Relaxed structures: Fd-3m MgAl2O4(110) on P-4m2 InGaAs2(112) [zincblende (110)]

1 cell of MgAl2O4(110) on 1 of InGaAs2(112), with [1-10] along [1-10]; the film is strained by +3.2% and +2.4% in the plane and −1.5% along its normal. The learned potential PET-MAD placed the film on the substrate, for up to three pairs of terminations. DFT then relaxed up to 6 Å on each side of the interface, with the rest of the substrate held and the rest of the film rigid, and the same atoms of each slab alone.

The strained slab of Fd-3m MgAl2O4(110) alone (28 Al, 14 Mg and 56 O atoms), relaxed in r2SCAN+rVV10:
98
Lattice="5.8388 0 0 0 8.3214 0 0 0 33.6" pbc="T T F"
O 0.813 3.851 6.836
O 0.795 0.396 7.203
Al 0.797 2.221 7.274
Mg 0.797 5.352 8.111
Al 2.104 0.061 8.542
Al 5.322 0.061 8.538
O 2.155 2.041 8.477
O 5.27 2.046 8.47
Mg 3.709 3.182 8.461
O 2.297 6.61 8.467
O 5.13 6.608 8.465
O 3.714 0.103 9.492
Al 3.714 6.369 9.624
O 0.791 0.349 9.809
Al 0.793 2.291 9.89
O 0.793 4.199 9.897
O 3.712 4.46 9.874
Mg 3.712 1.227 11.165
O 2.11 2.407 11.212
O 5.314 2.407 11.211
Al 2.248 4.373 11.182
Al 5.176 4.373 11.182
O 2.431 6.274 11.192
O 4.993 6.274 11.191
Mg 0.793 7.341 11.235
O 3.713 4.467 12.45
O 0.792 4.211 12.451
Al 0.793 2.259 12.588
Al 3.712 6.42 12.588
O 3.712 0.051 12.726
O 0.793 0.306 12.726
Al 2.252 0.178 13.992
Al 5.172 0.179 13.993
O 2.095 2.121 13.993
O 5.328 2.122 13.993
Mg 3.711 3.268 13.992
Mg 0.794 5.41 13.993
O 2.41 6.556 13.992
O 5.016 6.558 13.992
O 3.712 0.05 15.26
O 0.793 0.306 15.258
Al 0.793 2.259 15.397
Al 3.712 6.42 15.397
O 0.792 4.212 15.535
O 3.713 4.467 15.535
Mg 3.714 1.25 16.802
O 2.097 2.397 16.801
O 5.329 2.396 16.801
Al 2.253 4.34 16.802
Al 5.172 4.339 16.801
O 2.408 6.282 16.802
O 5.015 6.282 16.802
Mg 0.791 7.429 16.801
O 0.792 4.211 18.069
O 3.713 4.467 18.067
Al 0.793 2.259 18.206
Al 3.712 6.42 18.206
O 3.712 0.051 18.344
O 0.793 0.306 18.344
Al 2.252 0.178 19.61
Al 5.172 0.179 19.61
O 2.095 2.121 19.611
O 5.328 2.122 19.611
Mg 3.711 3.268 19.61
Mg 0.794 5.41 19.611
O 2.41 6.556 19.61
O 5.016 6.558 19.61
O 3.712 0.05 20.878
O 0.793 0.306 20.876
Al 0.793 2.259 21.015
Al 3.712 6.42 21.015
O 0.792 4.212 21.152
O 3.713 4.467 21.153
Mg 3.714 1.225 22.435
O 2.112 2.405 22.387
O 5.312 2.406 22.388
Al 2.25 4.375 22.42
Al 5.175 4.375 22.42
O 2.43 6.274 22.406
O 4.994 6.274 22.408
Mg 0.792 7.341 22.368
Al 0.792 2.29 23.701
O 0.793 4.194 23.706
O 3.712 4.466 23.727
O 0.791 0.353 23.79
Al 3.713 6.37 23.978
O 3.715 0.101 24.107
Al 2.106 0.07 25.054
Al 5.32 0.068 25.059
O 2.161 2.038 25.128
O 5.264 2.046 25.137
Mg 3.707 3.185 25.137
O 2.293 6.614 25.135
O 5.131 6.612 25.14
Mg 0.797 5.351 25.473
Al 0.798 2.229 26.321
O 0.794 0.4 26.396
O 0.816 3.857 26.765
